Relaxed structures from a DFT study of a neutral As atom on Ge's site in H-covered Ge(111)

They can include metastable forms and reference structures, such as a clean host or a free molecule. Learned potentials proposed many of the starting structures, and made any amorphous part.

A slab (AsGe107H18), relaxed in r2SCAN+rVV10 with the first 27 atoms held:
126
Lattice="12.0007 0 0 -6.0004 10.3929 0 0 0 32.5" pbc="T T F"
H 0 2.309 6
H 4 2.309 6
H 8.001 2.309 6
H -2 5.774 6
H 2 5.774 6
H 6 5.774 6
H -4 9.238 6
H 0 9.238 6
H 4 9.238 6
Ge 0 2.309 7.54
Ge 4 2.309 7.54
Ge 8.001 2.309 7.54
Ge -2 5.774 7.54
Ge 2 5.774 7.54
Ge 6 5.774 7.54
Ge -4 9.238 7.54
Ge 0 9.238 7.54
Ge 4 9.238 7.54
Ge 2 1.155 8.357
Ge 6 1.155 8.357
Ge 10.001 1.155 8.357
Ge 0 4.619 8.357
Ge 4 4.619 8.357
Ge 8.001 4.619 8.357
Ge -2 8.083 8.357
Ge 2 8.083 8.357
Ge 6 8.083 8.357
Ge 2 1.156 10.795
Ge 6 1.156 10.793
Ge 10 1.155 10.795
Ge -0.001 4.62 10.796
Ge 4 4.619 10.795
Ge 7.999 4.619 10.793
Ge -2.001 8.084 10.795
Ge 1.999 8.084 10.796
Ge 6 8.083 10.795
Ge 0.002 -0.001 11.612
Ge 4.003 0.001 11.611
Ge 8.001 0 11.612
Ge -2 3.464 11.612
Ge 2.001 3.464 11.613
Ge 6.002 3.463 11.612
Ge -4 6.926 11.611
Ge 0 6.928 11.614
Ge 4.001 6.928 11.613
Ge 4.003 0.002 14.06
Ge 8.003 -0.001 14.062
Ge -1.998 3.463 14.062
Ge 2.003 3.464 14.063
Ge 6.002 3.464 14.061
Ge 0.001 6.928 14.064
Ge 4.002 6.927 14.063
Ge 8 6.925 14.06
Ge -5.998 10.391 14.06
Ge 0.004 2.306 14.879
Ge 4.005 2.309 14.882
Ge 8.003 2.308 14.88
Ge -1.998 5.771 14.88
Ge 2.003 5.772 14.882
Ge 6.003 5.77 14.882
Ge -3.994 9.234 14.871
Ge 0.003 9.238 14.88
Ge 4.005 9.236 14.879
Ge -0.001 2.308 17.327
Ge 3.998 2.314 17.332
Ge 8 2.31 17.331
Ge -2.003 5.774 17.33
Ge 1.998 5.775 17.333
Ge 5.995 5.774 17.332
Ge -4.004 9.24 17.317
Ge -0.002 9.241 17.33
Ge 4.001 9.24 17.327
Ge 2.002 1.15 18.141
Ge 6.001 1.157 18.147
Ge 10.003 1.154 18.146
Ge 0 4.615 18.143
Ge 7.999 4.618 18.147
Ge -2.003 8.085 18.139
Ge 2.003 8.086 18.143
Ge 6.005 8.084 18.141
Ge 3.999 4.62 18.156
Ge 1.999 1.144 20.592
Ge 6 1.157 20.598
Ge 10.002 1.154 20.597
Ge -0.007 4.61 20.594
Ge 3.998 4.62 20.611
Ge 7.998 4.619 20.598
Ge -2.01 8.089 20.588
Ge 2.004 8.094 20.593
Ge 6.009 8.089 20.592
Ge 0.001 -0.001 21.42
Ge 4.003 0 21.418
Ge 8.002 0.006 21.422
Ge 1.995 3.448 21.403
Ge 6.001 3.464 21.422
Ge 9.996 3.46 21.422
Ge -3.999 6.926 21.418
Ge -0.002 6.93 21.381
Ge 4.011 6.941 21.403
Ge 1.951 3.352 23.842
Ge -0.072 6.97 23.817
Ge 4.073 7.027 23.841
Ge 8.006 0.015 23.865
Ge 5.988 3.471 23.864
Ge 9.99 3.452 23.865
Ge -3.992 6.93 23.861
Ge -5.994 10.389 23.86
Ge -1.997 10.385 23.861
As 2.009 5.768 24.439
Ge -0.031 2.277 24.672
Ge 4.001 2.299 24.656
Ge 7.987 2.317 24.659
Ge -2.001 5.754 24.66
Ge 6.01 5.778 24.655
Ge -3.995 9.235 24.655
Ge 0.017 9.248 24.659
Ge 4.013 9.281 24.672
H 1.967 5.793 25.955
H -0.012 2.296 26.214
H 3.975 2.304 26.198
H 7.991 2.315 26.202
H -1.967 5.786 26.201
H 5.992 5.798 26.198
H -3.995 9.235 26.199
H 0.006 9.203 26.201
H 4.006 9.254 26.214

A slab (AsGe107H18), relaxed in r2SCAN+rVV10 with the first 27 atoms held:
126
Lattice="12.0007 0 0 -6.0004 10.3929 0 0 0 32.5" pbc="T T F"
H 0 2.309 6
H 4 2.309 6
H 8.001 2.309 6
H -2 5.774 6
H 2 5.774 6
H 6 5.774 6
H -4 9.238 6
H 0 9.238 6
H 4 9.238 6
Ge 0 2.309 7.54
Ge 4 2.309 7.54
Ge 8.001 2.309 7.54
Ge -2 5.774 7.54
Ge 2 5.774 7.54
Ge 6 5.774 7.54
Ge -4 9.238 7.54
Ge 0 9.238 7.54
Ge 4 9.238 7.54
Ge 2 1.155 8.357
Ge 6 1.155 8.357
Ge 10.001 1.155 8.357
Ge 0 4.619 8.357
Ge 4 4.619 8.357
Ge 8.001 4.619 8.357
Ge -2 8.083 8.357
Ge 2 8.083 8.357
Ge 6 8.083 8.357
Ge 1.997 1.156 10.795
Ge 5.997 1.157 10.795
Ge 9.998 1.156 10.795
Ge -0.003 4.62 10.795
Ge 3.998 4.621 10.795
Ge 7.997 4.62 10.794
Ge -2.003 8.085 10.794
Ge 1.998 8.085 10.795
Ge 5.999 8.084 10.795
Ge -0.001 0 11.612
Ge 3.999 0 11.612
Ge 7.999 0.001 11.612
Ge -2.002 3.465 11.612
Ge 1.999 3.465 11.613
Ge 5.999 3.465 11.612
Ge -4 6.928 11.611
Ge -0.001 6.929 11.612
Ge 3.999 6.929 11.613
Ge 0 0 14.062
Ge 3.999 0.001 14.061
Ge 7.999 0.001 14.062
Ge -2.001 3.465 14.062
Ge 1.999 3.464 14.064
Ge 5.999 3.465 14.062
Ge -4.002 6.929 14.059
Ge -0.001 6.929 14.062
Ge 4 6.928 14.063
Ge 0 2.309 14.882
Ge 4.001 2.309 14.882
Ge 8 2.31 14.88
Ge -2 5.774 14.88
Ge 2 5.773 14.882
Ge 6.002 5.773 14.879
Ge -3.998 9.237 14.879
Ge -0.001 9.238 14.879
Ge 4.001 9.238 14.88
Ge -0.005 2.312 17.332
Ge 3.992 2.314 17.331
Ge 7.995 2.312 17.329
Ge -2.005 5.777 17.33
Ge 1.995 5.776 17.332
Ge 5.995 5.78 17.327
Ge -4.009 9.24 17.327
Ge -0.006 9.242 17.329
Ge 3.995 9.241 17.329
Ge 1.999 1.156 18.148
Ge 5.996 1.157 18.145
Ge 9.997 1.155 18.145
Ge -0.001 4.619 18.147
Ge 3.999 4.62 18.148
Ge 7.997 4.62 18.143
Ge -2.004 8.086 18.143
Ge 1.997 8.086 18.145
Ge 5.999 8.084 18.143
Ge 1.993 1.137 20.602
Ge 5.998 1.156 20.595
Ge 9.991 1.156 20.595
Ge -0.025 4.634 20.599
Ge 4.012 4.635 20.602
Ge 7.995 4.624 20.592
Ge -2.008 8.086 20.592
Ge 1.995 8.091 20.595
Ge 6 8.084 20.591
Ge 1.999 3.466 21.344
Ge 4.002 0 21.414
Ge 7.996 0.003 21.427
Ge 6.001 3.463 21.415
Ge 9.988 3.462 21.42
Ge -0.004 6.941 21.42
Ge 3.997 6.943 21.415
Ge 7.998 6.93 21.418
Ge 5.987 10.388 21.415
As 1.972 3.481 23.824
Ge 7.998 0.002 23.87
Ge 6 3.487 23.856
Ge 9.988 3.468 23.862
Ge -3.992 6.925 23.86
Ge -0.009 6.939 23.862
Ge 4.026 6.954 23.852
Ge -2.019 10.384 23.855
Ge 5.991 10.358 23.852
Ge -0.034 2.248 24.622
Ge 4.008 2.306 24.621
Ge 2.036 5.834 24.622
Ge 7.992 2.308 24.659
Ge -1.993 5.77 24.658
Ge 6.01 5.786 24.656
Ge -4.005 9.225 24.656
Ge -0.002 9.248 24.659
Ge 3.996 9.241 24.665
H 0.071 2.337 26.16
H 7.993 2.321 26.202
H 3.845 2.401 26.152
H 2.012 5.697 26.16
H -1.996 5.773 26.2
H 6 5.784 26.199
H -4.008 9.236 26.199
H -0.013 9.241 26.202
H 3.996 9.241 26.207

A slab (AsGe107H18), relaxed in r2SCAN+rVV10 with the first 27 atoms held:
126
Lattice="12.0007 0 0 -6.0004 10.3929 0 0 0 32.5" pbc="T T F"
H 0 2.309 6
H 4 2.309 6
H 8.001 2.309 6
H -2 5.774 6
H 2 5.774 6
H 6 5.774 6
H -4 9.238 6
H 0 9.238 6
H 4 9.238 6
Ge 0 2.309 7.54
Ge 4 2.309 7.54
Ge 8.001 2.309 7.54
Ge -2 5.774 7.54
Ge 2 5.774 7.54
Ge 6 5.774 7.54
Ge -4 9.238 7.54
Ge 0 9.238 7.54
Ge 4 9.238 7.54
Ge 2 1.155 8.357
Ge 6 1.155 8.357
Ge 10.001 1.155 8.357
Ge 0 4.619 8.357
Ge 4 4.619 8.357
Ge 8.001 4.619 8.357
Ge -2 8.083 8.357
Ge 2 8.083 8.357
Ge 6 8.083 8.357
Ge 1.998 1.157 10.796
Ge 5.997 1.157 10.794
Ge 10 1.155 10.796
Ge -0.003 4.621 10.796
Ge 3.998 4.62 10.796
Ge 7.997 4.619 10.794
Ge -2.002 8.087 10.794
Ge 2 8.084 10.796
Ge 6.001 8.083 10.796
Ge 4 0.002 11.614
Ge 7.999 0.001 11.613
Ge 1.999 3.465 11.615
Ge 5.999 3.464 11.614
Ge 9.999 3.465 11.614
Ge -3.996 6.926 11.611
Ge -0.001 6.93 11.613
Ge 4.001 6.929 11.614
Ge -6 10.392 11.613
Ge 3.991 0.007 14.062
Ge 7.993 0.004 14.062
Ge 11.994 0.003 14.061
Ge 1.991 3.47 14.065
Ge 5.99 3.469 14.063
Ge 9.993 3.468 14.063
Ge -0.007 6.934 14.063
Ge 3.995 6.934 14.061
Ge 7.993 6.933 14.059
Ge -0.006 2.311 14.879
Ge 3.993 2.314 14.884
Ge 7.993 2.313 14.879
Ge -2.004 5.777 14.883
Ge 1.996 5.779 14.879
Ge 5.998 5.777 14.878
Ge -4.004 9.24 14.878
Ge -0.006 9.243 14.879
Ge 3.995 9.242 14.879
Ge -0.014 2.309 17.331
Ge 3.991 2.315 17.339
Ge 7.989 2.317 17.33
Ge -2.007 5.778 17.339
Ge 1.994 5.787 17.331
Ge 5.992 5.784 17.33
Ge -4.013 9.241 17.33
Ge -0.012 9.245 17.33
Ge 3.99 9.244 17.33
Ge 1.988 1.157 18.147
Ge 0.003 4.618 18.149
Ge 3.992 4.629 18.148
Ge 7.99 4.625 18.15
Ge -2.01 8.09 18.15
Ge 5.992 1.16 18.151
Ge 9.987 1.158 18.154
Ge 1.99 8.094 18.154
Ge 5.99 8.09 18.152
Ge 1.945 1.097 20.595
Ge 5.978 1.168 20.6
Ge 9.979 1.156 20.603
Ge 7.989 4.631 20.597
Ge -0.058 4.653 20.601
Ge 4.022 4.696 20.596
Ge -2.016 8.088 20.597
Ge 1.989 8.102 20.603
Ge 5.986 8.091 20.596
Ge 3.986 0.002 21.422
Ge 7.979 0.013 21.428
As 1.993 3.469 21.406
Ge 5.991 3.476 21.423
Ge 9.979 3.457 21.437
Ge 7.986 6.937 21.423
Ge -0.004 6.952 21.437
Ge 3.994 6.965 21.436
Ge 5.966 10.379 21.436
Ge 3.974 0.006 23.861
Ge 7.978 0.014 23.871
Ge 11.979 0.002 23.875
Ge 1.961 3.488 23.877
Ge 5.982 3.485 23.862
Ge 9.968 3.48 23.877
Ge 3.988 6.948 23.876
Ge 7.979 6.941 23.865
Ge -0.03 6.95 23.877
Ge -0.036 2.314 24.642
Ge 3.978 2.323 24.617
Ge 1.978 5.804 24.642
Ge 7.972 2.319 24.662
Ge -2.024 5.788 24.662
Ge 5.984 5.787 24.662
Ge -4.019 9.247 24.662
Ge -0.022 9.259 24.662
Ge 3.975 9.253 24.668
H 0.008 2.344 26.185
H 7.965 2.324 26.205
H 3.928 2.352 26.159
H -2.024 5.789 26.205
H 1.973 5.751 26.186
H 5.987 5.781 26.205
H -4.011 9.248 26.205
H -0.03 9.263 26.205
H 3.974 9.254 26.21

A slab (AsGe107H18), relaxed in r2SCAN+rVV10 with the first 27 atoms held:
126
Lattice="12.0007 0 0 -6.0004 10.3929 0 0 0 32.5" pbc="T T F"
H 0 2.309 6
H 4 2.309 6
H 8.001 2.309 6
H -2 5.774 6
H 2 5.774 6
H 6 5.774 6
H -4 9.238 6
H 0 9.238 6
H 4 9.238 6
Ge 0 2.309 7.54
Ge 4 2.309 7.54
Ge 8.001 2.309 7.54
Ge -2 5.774 7.54
Ge 2 5.774 7.54
Ge 6 5.774 7.54
Ge -4 9.238 7.54
Ge 0 9.238 7.54
Ge 4 9.238 7.54
Ge 2 1.155 8.357
Ge 6 1.155 8.357
Ge 10.001 1.155 8.357
Ge 0 4.619 8.357
Ge 4 4.619 8.357
Ge 8.001 4.619 8.357
Ge -2 8.083 8.357
Ge 2 8.083 8.357
Ge 6 8.083 8.357
Ge 1.997 1.156 10.795
Ge 5.998 1.156 10.796
Ge 10 1.155 10.796
Ge -0.001 4.62 10.796
Ge 3.998 4.621 10.795
Ge 7.999 4.62 10.796
Ge -2.001 8.084 10.796
Ge 1.999 8.084 10.796
Ge 5.999 8.084 10.794
Ge 3.999 0.001 11.612
Ge 8 0 11.613
Ge -2 3.465 11.615
Ge 2 3.464 11.614
Ge 5.999 3.466 11.613
Ge -4 6.928 11.614
Ge 0 6.928 11.615
Ge 4.002 6.929 11.613
Ge -6 10.391 11.613
Ge 3.993 0.003 14.061
Ge 7.994 0.004 14.062
Ge 11.991 0.001 14.06
Ge 1.992 3.469 14.063
Ge 5.994 3.469 14.062
Ge 9.997 3.466 14.065
Ge -0.003 6.931 14.065
Ge 3.994 6.936 14.06
Ge 7.998 6.93 14.065
Ge -0.001 2.311 14.881
Ge 3.995 2.312 14.876
Ge 7.996 2.312 14.878
Ge -1.998 5.773 14.885
Ge 1.999 5.774 14.881
Ge 5.997 5.777 14.877
Ge -4.005 9.24 14.877
Ge -0.004 9.24 14.878
Ge 3.996 9.241 14.877
Ge -0.012 2.299 17.335
Ge 3.993 2.314 17.327
Ge 7.986 2.314 17.328
Ge -2.02 5.785 17.339
Ge 2.003 5.789 17.334
Ge 5.992 5.782 17.327
Ge -4.011 9.241 17.326
Ge -0.012 9.248 17.328
Ge 3.992 9.243 17.327
Ge 1.996 1.157 18.145
Ge 9.983 1.157 18.15
Ge 0 4.619 18.108
Ge 3.996 4.622 18.145
Ge 1.989 8.098 18.149
Ge 5.991 1.16 18.157
Ge 7.987 4.62 18.155
Ge -2.008 8.094 18.154
Ge 5.991 8.089 18.151
Ge 9.98 1.136 20.596
Ge 1.975 1.153 20.592
Ge 5.989 1.161 20.608
As -0.032 4.637 20.611
Ge 3.989 4.642 20.592
Ge 7.983 4.627 20.604
Ge -2.016 8.094 20.603
Ge 2.006 8.11 20.595
Ge 5.993 8.087 20.599
Ge 3.988 0.012 21.427
Ge 7.985 0.008 21.44
Ge 9.947 3.409 21.441
Ge 2.017 3.455 21.429
Ge 5.983 3.468 21.427
Ge 3.994 6.943 21.426
Ge 7.993 6.932 21.429
Ge 0.021 7.001 21.439
Ge 5.985 10.39 21.426
Ge 3.978 0.013 23.868
Ge 7.979 0.012 23.882
Ge 11.98 0.006 23.867
Ge 1.959 3.487 23.87
Ge 5.977 3.477 23.868
Ge 9.97 3.468 23.882
Ge 3.985 6.943 23.867
Ge 7.979 6.941 23.87
Ge -0.019 6.952 23.881
Ge 3.97 2.326 24.638
Ge -2.019 5.785 24.647
Ge -0.027 2.312 24.656
Ge 7.968 2.317 24.675
Ge 1.984 5.795 24.655
Ge 5.982 5.784 24.656
Ge -4.018 9.249 24.655
Ge 3.982 9.248 24.662
Ge -0.023 9.261 24.674
H -0.014 2.315 26.199
H 3.956 2.335 26.181
H 7.952 2.328 26.219
H -2.008 5.779 26.189
H 1.987 5.783 26.198
H 5.982 5.786 26.198
H -4.02 9.249 26.198
H 3.994 9.241 26.205
H -0.04 9.268 26.218

A slab (AsGe107H18), relaxed in r2SCAN+rVV10 with the first 27 atoms held:
126
Lattice="12.0007 0 0 -6.0004 10.3929 0 0 0 32.5" pbc="T T F"
H 0 2.309 6
H 4 2.309 6
H 8.001 2.309 6
H -2 5.774 6
H 2 5.774 6
H 6 5.774 6
H -4 9.238 6
H 0 9.238 6
H 4 9.238 6
Ge 0 2.309 7.54
Ge 4 2.309 7.54
Ge 8.001 2.309 7.54
Ge -2 5.774 7.54
Ge 2 5.774 7.54
Ge 6 5.774 7.54
Ge -4 9.238 7.54
Ge 0 9.238 7.54
Ge 4 9.238 7.54
Ge 2 1.155 8.357
Ge 6 1.155 8.357
Ge 10.001 1.155 8.357
Ge 0 4.619 8.357
Ge 4 4.619 8.357
Ge 8.001 4.619 8.357
Ge -2 8.083 8.357
Ge 2 8.083 8.357
Ge 6 8.083 8.357
Ge 1.994 1.138 10.797
Ge 5.998 1.157 10.794
Ge 9.992 1.157 10.795
Ge -0.014 4.627 10.801
Ge 4.012 4.632 10.797
Ge 7.999 4.625 10.794
Ge -2.006 8.082 10.795
Ge 1.994 8.09 10.795
Ge 5.997 8.085 10.794
Ge 7.996 0.003 11.623
Ge 11.988 0 11.615
Ge 2.007 3.461 11.569
Ge 6.002 3.465 11.611
Ge 9.994 3.463 11.62
Ge -0.002 6.936 11.62
Ge 3.994 6.94 11.616
Ge 7.995 6.932 11.619
Ge -1.999 10.391 11.611
Ge 7.988 0.007 14.072
As 1.974 3.479 14.067
Ge 5.99 3.489 14.058
Ge 9.985 3.473 14.069
Ge -0.016 6.938 14.069
Ge 7.993 6.933 14.068
Ge 4.005 6.953 14.061
Ge -2.026 10.39 14.058
Ge 5.982 10.376 14.061
Ge -0.046 2.258 14.905
Ge 4.022 2.297 14.898
Ge 7.986 2.314 14.894
Ge -2.007 5.778 14.895
Ge 2.021 5.84 14.905
Ge 5.995 5.788 14.894
Ge -4.015 9.236 14.894
Ge -0.011 9.249 14.894
Ge 3.987 9.246 14.9
Ge 7.978 2.322 17.343
Ge -2.024 5.788 17.344
Ge 5.982 5.789 17.343
Ge -4.022 9.247 17.343
Ge -0.022 9.251 17.343
Ge 3.979 9.251 17.345
Ge -0.026 2.321 17.353
Ge 3.961 2.332 17.35
Ge 1.977 5.79 17.353
Ge 1.972 1.16 18.167
Ge 5.974 1.17 18.154
Ge 9.975 1.163 18.168
Ge -0.024 4.633 18.162
Ge 3.982 4.641 18.167
Ge 7.98 4.63 18.165
Ge -2.019 8.095 18.165
Ge 1.98 8.102 18.168
Ge 5.979 8.096 18.167
Ge 1.974 1.167 20.617
Ge 5.974 1.17 20.61
Ge 9.972 1.168 20.62
Ge -0.022 4.632 20.614
Ge 3.977 4.636 20.617
Ge 7.979 4.633 20.615
Ge -2.023 8.095 20.615
Ge 1.974 8.101 20.62
Ge 5.977 8.097 20.617
Ge 3.978 0.012 21.431
Ge 7.975 0.015 21.442
Ge 11.975 0.012 21.436
Ge 1.979 3.477 21.432
Ge 5.979 3.478 21.431
Ge 9.98 3.477 21.436
Ge -0.022 6.94 21.436
Ge 3.977 6.945 21.436
Ge 7.979 6.941 21.433
Ge 3.974 0.014 23.873
Ge 7.966 0.02 23.885
Ge 11.972 0.016 23.877
Ge 1.975 3.479 23.873
Ge 5.976 3.481 23.873
Ge 9.975 3.482 23.878
Ge -0.028 6.943 23.877
Ge 3.972 6.946 23.877
Ge 7.976 6.943 23.875
Ge -0.024 2.325 24.659
Ge 3.977 2.323 24.654
Ge 7.976 2.329 24.666
Ge -2.025 5.788 24.664
Ge 1.975 5.787 24.659
Ge 5.975 5.79 24.657
Ge -0.029 9.25 24.666
Ge -4.027 9.253 24.657
Ge 3.971 9.255 24.659
H -0.02 2.325 26.201
H 3.978 2.322 26.197
H 7.972 2.342 26.208
H -2.029 5.791 26.207
H 1.976 5.783 26.201
H 5.979 5.787 26.199
H -0.042 9.247 26.208
H -4.022 9.252 26.199
H 3.973 9.254 26.202

A slab (AsGe107H17), relaxed in r2SCAN+rVV10 with the first 27 atoms held:
125
Lattice="12.0007 0 0 -6.0004 10.3929 0 0 0 32.5" pbc="T T F"
H 0 2.309 6
H 4 2.309 6
H 8.001 2.309 6
H -2 5.774 6
H 2 5.774 6
H 6 5.774 6
H -4 9.238 6
H 0 9.238 6
H 4 9.238 6
Ge 0 2.309 7.54
Ge 4 2.309 7.54
Ge 8.001 2.309 7.54
Ge -2 5.774 7.54
Ge 2 5.774 7.54
Ge 6 5.774 7.54
Ge -4 9.238 7.54
Ge 0 9.238 7.54
Ge 4 9.238 7.54
Ge 2 1.155 8.357
Ge 6 1.155 8.357
Ge 10.001 1.155 8.357
Ge 0 4.619 8.357
Ge 4 4.619 8.357
Ge 8.001 4.619 8.357
Ge -2 8.083 8.357
Ge 2 8.083 8.357
Ge 6 8.083 8.357
Ge 2.003 1.153 10.794
Ge 6.003 1.153 10.795
Ge 10.004 1.153 10.795
Ge 0.003 4.617 10.795
Ge 4.003 4.617 10.794
Ge 8.004 4.617 10.795
Ge -1.997 8.082 10.794
Ge 2.003 8.082 10.795
Ge 6.003 8.082 10.794
Ge -1.996 3.461 11.612
Ge 2.005 3.462 11.611
Ge 6.005 3.461 11.612
Ge -3.995 6.927 11.612
Ge 0.005 6.926 11.611
Ge 4.005 6.926 11.611
Ge -5.995 10.39 11.612
Ge -1.996 10.39 11.612
Ge 2.005 10.39 11.612
Ge -1.993 3.46 14.06
Ge 2.008 3.459 14.059
Ge 6.007 3.46 14.06
Ge -3.993 6.926 14.059
Ge 0.007 6.924 14.059
Ge 4.008 6.924 14.059
Ge -5.992 10.388 14.06
Ge -1.994 10.388 14.06
Ge 2.008 10.388 14.06
Ge 0.01 2.303 14.876
Ge 4.009 2.303 14.876
Ge 8.009 2.304 14.877
Ge -1.992 5.769 14.876
Ge 2.009 5.768 14.874
Ge 6.01 5.77 14.876
Ge -3.991 9.233 14.884
Ge 0.008 9.233 14.876
Ge 4.011 9.233 14.876
Ge 0.012 2.3 17.325
Ge 4.012 2.3 17.325
Ge 8.012 2.302 17.327
Ge -1.99 5.768 17.325
Ge 2.012 5.767 17.322
Ge 6.014 5.768 17.324
Ge -3.988 9.231 17.337
Ge 0.01 9.232 17.325
Ge 4.014 9.232 17.325
Ge 6.014 1.146 18.144
Ge 10.014 1.147 18.143
Ge 0.012 4.61 18.135
Ge 4.016 4.61 18.134
Ge 8.014 4.611 18.144
Ge 2.014 8.077 18.135
Ge 2.014 1.149 18.152
Ge -1.984 8.074 18.151
Ge 6.012 8.074 18.152
Ge 2.016 1.148 20.604
Ge 6.016 1.145 20.592
Ge 10.016 1.145 20.591
Ge 0.013 4.607 20.579
Ge 4.02 4.608 20.578
Ge 8.016 4.61 20.592
Ge -1.98 8.072 20.604
Ge 2.017 8.078 20.579
Ge 6.014 8.072 20.604
Ge -1.983 3.454 21.409
Ge 2.018 3.469 21.402
Ge 6.018 3.454 21.41
Ge -3.982 6.917 21.415
Ge 0.032 6.91 21.401
Ge 4.005 6.91 21.402
Ge -5.984 10.384 21.415
Ge -1.981 10.383 21.416
Ge 2.018 10.383 21.409
Ge -1.981 3.452 23.85
Ge 2.019 3.524 23.845
Ge 0.083 6.881 23.845
Ge 3.958 6.882 23.846
Ge 6.02 3.453 23.852
Ge -3.98 6.916 23.856
Ge -5.981 10.382 23.856
Ge -1.979 10.382 23.857
Ge 2.019 10.382 23.851
Ge 0.031 2.317 24.631
Ge 4.01 2.317 24.632
Ge 8.021 2.297 24.634
Ge -1.956 5.76 24.631
Ge 5.999 5.762 24.633
Ge -3.979 9.226 24.637
Ge 0.033 9.206 24.632
Ge 4.009 9.207 24.631
As 2.022 5.761 24.914
H 0.031 2.319 26.174
H 4.015 2.319 26.174
H 8.025 2.297 26.176
H -1.952 5.755 26.173
H 6.001 5.758 26.175
H -3.977 9.225 26.179
H 0.04 9.205 26.175
H 4.008 9.207 26.173
